Relaxed structures from a DFT study of the reaction Si4H10(g) → Si2H5* + Si2H5* (dissociative adsorption) at the two atoms of one dimer (bare Si and bare Si) on otherwise H-covered Si(001)-2×1

They can include metastable forms and reference structures, such as a clean host or a free molecule. Learned potentials proposed many of the starting structures, and made any amorphous part.

A slab (H46Si112), relaxed in r2SCAN+rVV10 with the first 64 atoms held:
158
Lattice="15.3748 0 0 0 15.3748 0 0 0 30" pbc="T T F"
H 1.922 0.789 6
H 5.766 0.789 6
H 9.609 0.789 6
H 13.453 0.789 6
H 1.922 3.055 6
H 5.766 3.055 6
H 9.609 3.055 6
H 13.453 3.055 6
H 1.922 4.633 6
H 5.766 4.633 6
H 9.609 4.633 6
H 13.453 4.633 6
H 1.922 6.899 6
H 5.766 6.899 6
H 9.609 6.899 6
H 13.453 6.899 6
H 1.922 8.476 6
H 5.766 8.476 6
H 9.609 8.476 6
H 13.453 8.476 6
H 1.922 10.742 6
H 5.766 10.742 6
H 9.609 10.742 6
H 13.453 10.742 6
H 1.922 12.32 6
H 5.766 12.32 6
H 9.609 12.32 6
H 13.453 12.32 6
H 1.922 14.586 6
H 5.766 14.586 6
H 9.609 14.586 6
H 13.453 14.586 6
Si 1.922 1.922 6.968
Si 5.766 1.922 6.968
Si 9.609 1.922 6.968
Si 13.453 1.922 6.968
Si 1.922 5.766 6.968
Si 5.766 5.766 6.968
Si 9.609 5.766 6.968
Si 13.453 5.766 6.968
Si 1.922 9.609 6.968
Si 5.766 9.609 6.968
Si 9.609 9.609 6.968
Si 13.453 9.609 6.968
Si 1.922 13.453 6.968
Si 5.766 13.453 6.968
Si 9.609 13.453 6.968
Si 13.453 13.453 6.968
Si 0 1.922 8.327
Si 3.844 1.922 8.327
Si 7.687 1.922 8.327
Si 11.531 1.922 8.327
Si 0 5.766 8.327
Si 3.844 5.766 8.327
Si 7.687 5.766 8.327
Si 11.531 5.766 8.327
Si 0 9.609 8.327
Si 3.844 9.609 8.327
Si 7.687 9.609 8.327
Si 11.531 9.609 8.327
Si 0 13.453 8.327
Si 3.844 13.453 8.327
Si 7.687 13.453 8.327
Si 11.531 13.453 8.327
Si 3.874 0 9.682
Si 7.653 0 9.684
Si 11.562 0 9.685
Si 15.34 0 9.686
Si 3.881 3.845 9.687
Si 7.654 3.843 9.682
Si 11.571 3.841 9.677
Si 15.345 3.844 9.684
Si 3.878 7.687 9.686
Si 7.65 7.687 9.687
Si 11.554 7.687 9.689
Si 15.341 7.687 9.686
Si 3.881 11.53 9.687
Si 7.654 11.532 9.682
Si 11.571 11.533 9.677
Si 15.345 11.531 9.684
Si 9.617 3.833 10.94
Si 9.617 11.542 10.94
Si 1.92 0 10.958
Si 9.607 0 10.959
Si 1.925 3.844 10.959
Si 1.922 7.687 10.959
Si 9.6 7.687 10.972
Si 1.925 11.531 10.959
Si 5.762 0 11.123
Si 13.449 0 11.128
Si 5.77 3.85 11.134
Si 13.455 3.84 11.124
Si 5.763 7.687 11.134
Si 13.446 7.687 11.125
Si 5.77 11.525 11.134
Si 13.455 11.535 11.124
Si 1.92 1.922 12.274
Si 9.605 1.923 12.27
Si 9.579 5.747 12.271
Si 1.923 5.766 12.276
Si 1.923 9.609 12.275
Si 9.578 9.628 12.271
Si 1.92 13.453 12.274
Si 9.605 13.452 12.27
Si 5.762 1.921 12.524
Si 13.45 1.923 12.532
Si 5.775 5.77 12.544
Si 13.458 5.764 12.525
Si 5.776 9.605 12.544
Si 13.458 9.61 12.525
Si 5.762 13.454 12.524
Si 13.45 13.452 12.532
Si 0.108 1.922 13.768
Si 3.733 1.922 13.767
Si 7.791 1.923 13.762
Si 11.414 1.922 13.768
Si 11.427 5.714 13.765
Si 0.111 5.764 13.771
Si 3.735 5.768 13.77
Si 7.803 5.809 13.802
Si 0.111 9.61 13.771
Si 3.735 9.607 13.77
Si 7.804 9.566 13.802
Si 11.426 9.66 13.765
Si 0.108 13.453 13.768
Si 3.733 13.453 13.767
Si 7.791 13.451 13.762
Si 11.414 13.453 13.768
Si 10.461 7.687 14.534
Si 0.717 0 14.988
Si 3.125 0 14.987
Si 8.396 0 14.98
Si 10.804 0 14.985
Si 0.718 3.842 14.989
Si 3.127 3.844 14.988
Si 8.367 3.849 14.988
Si 10.773 3.823 15.004
Si 0.715 7.687 14.991
Si 3.123 7.688 14.991
Si 0.718 11.533 14.989
Si 3.127 11.531 14.988
Si 8.367 11.525 14.988
Si 10.773 11.551 15.004
Si 8.26 7.687 15.189
H 0.181 0 16.381
H 3.66 0 16.381
H 7.86 0 16.373
H 11.34 0 16.379
H 0.181 3.842 16.382
H 3.66 3.842 16.382
H 7.846 3.825 16.387
H 11.327 3.843 16.389
H 0.173 7.687 16.382
H 3.654 7.688 16.386
H 0.181 11.532 16.382
H 3.66 11.533 16.382
H 7.846 11.549 16.387
H 11.328 11.532 16.389

A slab (H56Si116), relaxed in r2SCAN+rVV10 with the first 64 atoms held:
172
Lattice="15.3748 0 0 0 15.3748 0 0 0 30" pbc="T T F"
H 1.922 0.789 6
H 5.766 0.789 6
H 9.609 0.789 6
H 13.453 0.789 6
H 1.922 3.055 6
H 5.766 3.055 6
H 9.609 3.055 6
H 13.453 3.055 6
H 1.922 4.633 6
H 5.766 4.633 6
H 9.609 4.633 6
H 13.453 4.633 6
H 1.922 6.899 6
H 5.766 6.899 6
H 9.609 6.899 6
H 13.453 6.899 6
H 1.922 8.476 6
H 5.766 8.476 6
H 9.609 8.476 6
H 13.453 8.476 6
H 1.922 10.742 6
H 5.766 10.742 6
H 9.609 10.742 6
H 13.453 10.742 6
H 1.922 12.32 6
H 5.766 12.32 6
H 9.609 12.32 6
H 13.453 12.32 6
H 1.922 14.586 6
H 5.766 14.586 6
H 9.609 14.586 6
H 13.453 14.586 6
Si 1.922 1.922 6.968
Si 5.766 1.922 6.968
Si 9.609 1.922 6.968
Si 13.453 1.922 6.968
Si 1.922 5.766 6.968
Si 5.766 5.766 6.968
Si 9.609 5.766 6.968
Si 13.453 5.766 6.968
Si 1.922 9.609 6.968
Si 5.766 9.609 6.968
Si 9.609 9.609 6.968
Si 13.453 9.609 6.968
Si 1.922 13.453 6.968
Si 5.766 13.453 6.968
Si 9.609 13.453 6.968
Si 13.453 13.453 6.968
Si 0 1.922 8.327
Si 3.844 1.922 8.327
Si 7.687 1.922 8.327
Si 11.531 1.922 8.327
Si 0 5.766 8.327
Si 3.844 5.766 8.327
Si 7.687 5.766 8.327
Si 11.531 5.766 8.327
Si 0 9.609 8.327
Si 3.844 9.609 8.327
Si 7.687 9.609 8.327
Si 11.531 9.609 8.327
Si 0 13.453 8.327
Si 3.844 13.453 8.327
Si 7.687 13.453 8.327
Si 11.531 13.453 8.327
Si 3.878 0 9.686
Si 7.655 0 9.684
Si 11.566 0 9.683
Si 15.344 0 9.682
Si 3.871 3.843 9.682
Si 7.653 3.842 9.679
Si 11.568 3.842 9.682
Si 15.336 3.846 9.688
Si 3.874 7.688 9.684
Si 7.662 7.688 9.686
Si 11.569 7.688 9.686
Si 15.339 7.687 9.686
Si 3.872 11.531 9.683
Si 7.652 11.533 9.68
Si 11.565 11.531 9.685
Si 15.336 11.529 9.688
Si 9.609 3.834 10.945
Si 1.923 0 10.959
Si 9.61 0 10.956
Si 1.918 3.845 10.96
Si 1.92 7.687 10.961
Si 9.616 7.689 10.964
Si 1.918 11.53 10.959
Si 9.606 11.536 10.95
Si 5.768 0 11.128
Si 13.457 0.001 11.122
Si 5.762 3.836 11.117
Si 13.449 3.854 11.138
Si 5.769 7.689 11.119
Si 13.455 7.687 11.136
Si 5.764 11.537 11.12
Si 13.449 11.521 11.137
Si 1.921 1.923 12.275
Si 9.612 1.921 12.27
Si 1.916 5.766 12.279
Si 9.651 5.753 12.263
Si 1.918 9.609 12.277
Si 9.64 9.619 12.275
Si 1.923 13.452 12.275
Si 9.614 13.454 12.268
Si 5.768 1.923 12.531
Si 13.455 1.922 12.524
Si 5.754 5.761 12.508
Si 5.758 9.613 12.516
Si 13.436 9.6 12.549
Si 5.769 13.452 12.531
Si 13.457 13.454 12.522
Si 13.435 5.775 12.553
Si 7.797 5.712 13.716
Si 7.792 9.653 13.749
Si 0.109 1.923 13.77
Si 3.735 1.922 13.768
Si 7.803 1.924 13.77
Si 11.425 1.926 13.759
Si 0.105 5.77 13.779
Si 3.736 5.761 13.765
Si 11.407 5.831 13.812
Si 11.409 9.546 13.809
Si 0.106 9.605 13.776
Si 3.736 9.613 13.766
Si 0.11 13.452 13.769
Si 3.736 13.453 13.769
Si 7.805 13.454 13.766
Si 11.428 13.453 13.758
Si 8.643 7.677 14.666
Si 0.718 0 14.988
Si 3.127 0 14.988
Si 8.415 0 14.987
Si 10.823 0.002 14.979
Si 0.717 3.845 14.992
Si 3.126 3.842 14.989
Si 8.439 3.839 14.992
Si 10.847 3.856 14.98
Si 0.738 7.688 14.994
Si 3.143 7.687 14.981
Si 0.717 11.53 14.99
Si 3.127 11.532 14.989
Si 8.446 11.545 14.994
Si 10.854 11.522 14.975
Si 10.935 7.69 15.228
H 7.717 7.418 16.169
H 0.185 -0.001 16.382
H 3.663 0 16.382
H 11.358 0.001 16.373
H 0.188 3.839 16.389
H 3.666 3.846 16.381
H 11.371 3.8 16.377
H 7.876 3.875 16.375
H 0.244 7.693 16.401
H 3.687 7.687 16.374
H 0.187 11.534 16.386
H 3.667 11.529 16.381
H 7.898 11.54 16.384
H 11.379 11.566 16.372
H 7.88 15.372 16.381
H 13.326 6.075 16.664
H 6.538 9.269 17.109
Si 7.465 8.181 17.503
H 13.25 8.367 17.487
H 10.016 5.685 17.632
H 10.169 9.806 17.711
Si 12.982 6.946 17.818
H 6.727 7.134 18.255
Si 9.539 8.681 18.443
Si 10.75 6.675 18.468
H 13.882 6.564 18.946
H 9.207 9.142 19.823
H 10.665 6.164 19.873

A slab (H56Si116), relaxed in r2SCAN+rVV10 with the first 64 atoms held:
172
Lattice="15.3748 0 0 0 15.3748 0 0 0 30" pbc="T T F"
H 1.922 0.789 6
H 5.766 0.789 6
H 9.609 0.789 6
H 13.453 0.789 6
H 1.922 3.055 6
H 5.766 3.055 6
H 9.609 3.055 6
H 13.453 3.055 6
H 1.922 4.633 6
H 5.766 4.633 6
H 9.609 4.633 6
H 13.453 4.633 6
H 1.922 6.899 6
H 5.766 6.899 6
H 9.609 6.899 6
H 13.453 6.899 6
H 1.922 8.476 6
H 5.766 8.476 6
H 9.609 8.476 6
H 13.453 8.476 6
H 1.922 10.742 6
H 5.766 10.742 6
H 9.609 10.742 6
H 13.453 10.742 6
H 1.922 12.32 6
H 5.766 12.32 6
H 9.609 12.32 6
H 13.453 12.32 6
H 1.922 14.586 6
H 5.766 14.586 6
H 9.609 14.586 6
H 13.453 14.586 6
Si 1.922 1.922 6.968
Si 5.766 1.922 6.968
Si 9.609 1.922 6.968
Si 13.453 1.922 6.968
Si 1.922 5.766 6.968
Si 5.766 5.766 6.968
Si 9.609 5.766 6.968
Si 13.453 5.766 6.968
Si 1.922 9.609 6.968
Si 5.766 9.609 6.968
Si 9.609 9.609 6.968
Si 13.453 9.609 6.968
Si 1.922 13.453 6.968
Si 5.766 13.453 6.968
Si 9.609 13.453 6.968
Si 13.453 13.453 6.968
Si 0 1.922 8.327
Si 3.844 1.922 8.327
Si 7.687 1.922 8.327
Si 11.531 1.922 8.327
Si 0 5.766 8.327
Si 3.844 5.766 8.327
Si 7.687 5.766 8.327
Si 11.531 5.766 8.327
Si 0 9.609 8.327
Si 3.844 9.609 8.327
Si 7.687 9.609 8.327
Si 11.531 9.609 8.327
Si 0 13.453 8.327
Si 3.844 13.453 8.327
Si 7.687 13.453 8.327
Si 11.531 13.453 8.327
Si 3.878 0 9.686
Si 7.656 0 9.684
Si 11.565 0 9.684
Si 15.343 0 9.683
Si 3.873 3.844 9.684
Si 7.652 3.843 9.681
Si 11.565 3.843 9.683
Si 15.335 3.846 9.688
Si 3.874 7.687 9.684
Si 7.662 7.687 9.685
Si 11.57 7.686 9.684
Si 15.34 7.688 9.686
Si 3.873 11.532 9.683
Si 7.653 11.532 9.681
Si 11.569 11.533 9.68
Si 15.337 11.529 9.688
Si 9.607 3.838 10.95
Si 9.612 11.542 10.943
Si 1.922 0.001 10.958
Si 9.61 -0.001 10.959
Si 1.918 3.845 10.959
Si 1.921 7.688 10.96
Si 9.617 7.685 10.959
Si 1.92 11.529 10.961
Si 5.768 0 11.128
Si 13.455 0 11.124
Si 5.764 3.84 11.123
Si 13.447 3.853 11.137
Si 5.768 7.686 11.118
Si 13.455 7.687 11.134
Si 5.763 11.536 11.12
Si 13.448 11.521 11.137
Si 1.922 1.923 12.275
Si 9.614 1.921 12.27
Si 1.917 5.766 12.276
Si 9.644 5.756 12.271
Si 1.922 9.608 12.281
Si 9.659 9.622 12.254
Si 1.921 13.453 12.273
Si 9.612 13.452 12.273
Si 5.768 1.923 12.53
Si 13.454 1.922 12.524
Si 5.761 5.767 12.521
Si 13.429 5.774 12.549
Si 5.757 9.609 12.514
Si 13.431 9.6 12.548
Si 5.769 13.451 12.531
Si 13.452 13.452 12.524
Si 7.8 5.731 13.745
Si 7.81 9.651 13.706
Si 0.109 1.923 13.768
Si 3.736 1.922 13.769
Si 7.803 1.921 13.766
Si 11.426 1.924 13.763
Si 0.102 5.768 13.769
Si 3.733 5.764 13.767
Si 11.404 5.84 13.814
Si 11.407 9.531 13.814
Si 0.103 9.606 13.769
Si 3.738 9.611 13.779
Si 7.801 13.448 13.772
Si 11.424 13.445 13.766
Si 0.107 13.453 13.765
Si 3.734 13.455 13.765
Si 8.675 7.696 14.677
Si 0.717 0 14.986
Si 3.125 0 14.987
Si 8.413 -0.001 14.987
Si 0.716 3.846 14.987
Si 3.126 3.844 14.988
Si 8.44 3.833 14.99
Si 10.848 3.86 14.975
Si 0.714 7.687 14.991
Si 3.122 7.683 14.987
Si 0.712 11.53 14.984
Si 3.12 11.538 14.988
Si 8.436 11.526 14.985
Si 10.845 11.507 14.978
Si 10.821 15.373 14.981
Si 10.972 7.685 15.275
H 7.731 8.058 16.114
H 0.183 -0.001 16.381
H 7.877 0.001 16.381
H 11.354 0 16.377
H 0.185 3.843 16.383
H 7.884 3.842 16.377
H 11.366 3.821 16.376
H 3.667 3.852 16.381
H 0.188 7.686 16.389
H 3.658 7.667 16.385
H 0.184 11.536 16.381
H 3.647 11.55 16.385
H 7.872 11.482 16.37
H 11.361 11.546 16.38
H 3.661 15.373 16.381
H 6.352 6.179 16.723
Si 7.216 7.225 17.33
H 5.303 9.736 17.264
H 9.88 5.533 17.742
H 9.812 9.617 17.749
Si 5.977 8.95 18.326
Si 9.155 6.603 18.468
H 11.768 8.48 18.672
Si 10.298 8.632 18.749
H 6.907 9.823 19.084
H 4.97 8.369 19.248
H 8.7 6.071 19.784
H 9.932 9.147 20.099

A slab (H56Si116), relaxed in r2SCAN+rVV10 with the first 64 atoms held:
172
Lattice="15.3748 0 0 0 15.3748 0 0 0 30" pbc="T T F"
H 1.922 0.789 6
H 5.766 0.789 6
H 9.609 0.789 6
H 13.453 0.789 6
H 1.922 3.055 6
H 5.766 3.055 6
H 9.609 3.055 6
H 13.453 3.055 6
H 1.922 4.633 6
H 5.766 4.633 6
H 9.609 4.633 6
H 13.453 4.633 6
H 1.922 6.899 6
H 5.766 6.899 6
H 9.609 6.899 6
H 13.453 6.899 6
H 1.922 8.476 6
H 5.766 8.476 6
H 9.609 8.476 6
H 13.453 8.476 6
H 1.922 10.742 6
H 5.766 10.742 6
H 9.609 10.742 6
H 13.453 10.742 6
H 1.922 12.32 6
H 5.766 12.32 6
H 9.609 12.32 6
H 13.453 12.32 6
H 1.922 14.586 6
H 5.766 14.586 6
H 9.609 14.586 6
H 13.453 14.586 6
Si 1.922 1.922 6.968
Si 5.766 1.922 6.968
Si 9.609 1.922 6.968
Si 13.453 1.922 6.968
Si 1.922 5.766 6.968
Si 5.766 5.766 6.968
Si 9.609 5.766 6.968
Si 13.453 5.766 6.968
Si 1.922 9.609 6.968
Si 5.766 9.609 6.968
Si 9.609 9.609 6.968
Si 13.453 9.609 6.968
Si 1.922 13.453 6.968
Si 5.766 13.453 6.968
Si 9.609 13.453 6.968
Si 13.453 13.453 6.968
Si 0 1.922 8.327
Si 3.844 1.922 8.327
Si 7.687 1.922 8.327
Si 11.531 1.922 8.327
Si 0 5.766 8.327
Si 3.844 5.766 8.327
Si 7.687 5.766 8.327
Si 11.531 5.766 8.327
Si 0 9.609 8.327
Si 3.844 9.609 8.327
Si 7.687 9.609 8.327
Si 11.531 9.609 8.327
Si 0 13.453 8.327
Si 3.844 13.453 8.327
Si 7.687 13.453 8.327
Si 11.531 13.453 8.327
Si 3.878 0 9.686
Si 7.656 0 9.685
Si 11.565 0 9.684
Si 15.342 -0.001 9.683
Si 3.874 3.843 9.684
Si 7.652 3.843 9.681
Si 11.565 3.843 9.683
Si 15.336 3.845 9.687
Si 3.875 7.687 9.684
Si 7.662 7.687 9.685
Si 11.569 7.687 9.684
Si 15.34 7.687 9.685
Si 3.875 11.531 9.684
Si 7.654 11.533 9.681
Si 11.567 11.533 9.681
Si 15.336 11.53 9.687
Si 9.607 3.838 10.95
Si 9.61 11.54 10.947
Si 9.611 0.003 10.96
Si 1.919 3.843 10.959
Si 1.922 7.685 10.959
Si 9.616 7.689 10.96
Si 1.919 11.531 10.957
Si 1.922 15.372 10.958
Si 5.768 0.001 11.129
Si 13.454 -0.001 11.124
Si 5.764 3.841 11.124
Si 13.447 3.852 11.134
Si 5.769 7.686 11.12
Si 13.455 7.688 11.131
Si 5.767 11.533 11.124
Si 13.448 11.523 11.134
Si 1.919 1.92 12.273
Si 9.612 1.924 12.275
Si 1.919 5.763 12.279
Si 9.649 5.759 12.266
Si 1.918 9.609 12.272
Si 9.653 9.621 12.263
Si 1.922 13.45 12.277
Si 9.616 13.455 12.271
Si 5.769 1.923 12.533
Si 13.45 1.921 12.522
Si 5.762 5.767 12.523
Si 13.428 5.773 12.542
Si 5.768 9.605 12.52
Si 13.431 9.604 12.543
Si 5.769 13.452 12.53
Si 13.453 13.452 12.525
Si 7.806 5.735 13.739
Si 7.813 9.64 13.736
Si 0.104 1.919 13.764
Si 3.732 1.918 13.765
Si 7.802 1.926 13.773
Si 11.425 1.93 13.768
Si 0.097 5.766 13.763
Si 3.735 5.757 13.776
Si 11.409 5.849 13.809
Si 11.41 9.531 13.809
Si 0.101 9.608 13.763
Si 3.737 9.613 13.761
Si 0.108 13.45 13.769
Si 11.426 13.447 13.768
Si 3.737 13.451 13.771
Si 7.804 13.454 13.765
Si 8.709 7.687 14.683
Si 0.715 -0.001 14.986
Si 3.124 -0.001 14.988
Si 8.414 0 14.987
Si 10.822 0.002 14.983
Si 0.703 3.844 14.982
Si 3.109 3.833 14.987
Si 8.442 3.845 14.989
Si 10.85 3.872 14.975
Si 0.706 7.687 14.984
Si 3.111 7.69 14.965
Si 0.717 11.525 14.987
Si 3.125 11.527 14.988
Si 8.439 11.538 14.981
Si 10.848 11.507 14.976
Si 11.002 7.691 15.283
H 7.961 7.504 16.269
H 0.182 0.001 16.381
H 3.66 0.003 16.382
H 11.353 0.001 16.379
H 0.175 3.841 16.379
H 3.626 3.815 16.389
H 11.359 3.845 16.379
H 7.893 3.872 16.379
H 0.19 7.688 16.385
H 3.647 7.714 16.363
H 6.151 9.111 16.43
H 0.191 11.521 16.386
H 3.663 11.515 16.384
H 7.871 11.526 16.365
H 11.356 11.535 16.381
H 7.877 15.37 16.382
H 5.412 5.571 16.651
Si 6.957 8.174 17.254
Si 5.724 6.3 17.908
H 9.429 9.988 18.03
H 2.617 6.145 18.571
H 6.608 5.449 18.748
Si 8.385 9.241 18.769
H 3.509 8.374 18.889
Si 3.778 6.925 19.066
H 9.005 8.207 19.631
H 7.579 10.168 19.603
H 3.974 6.653 20.513
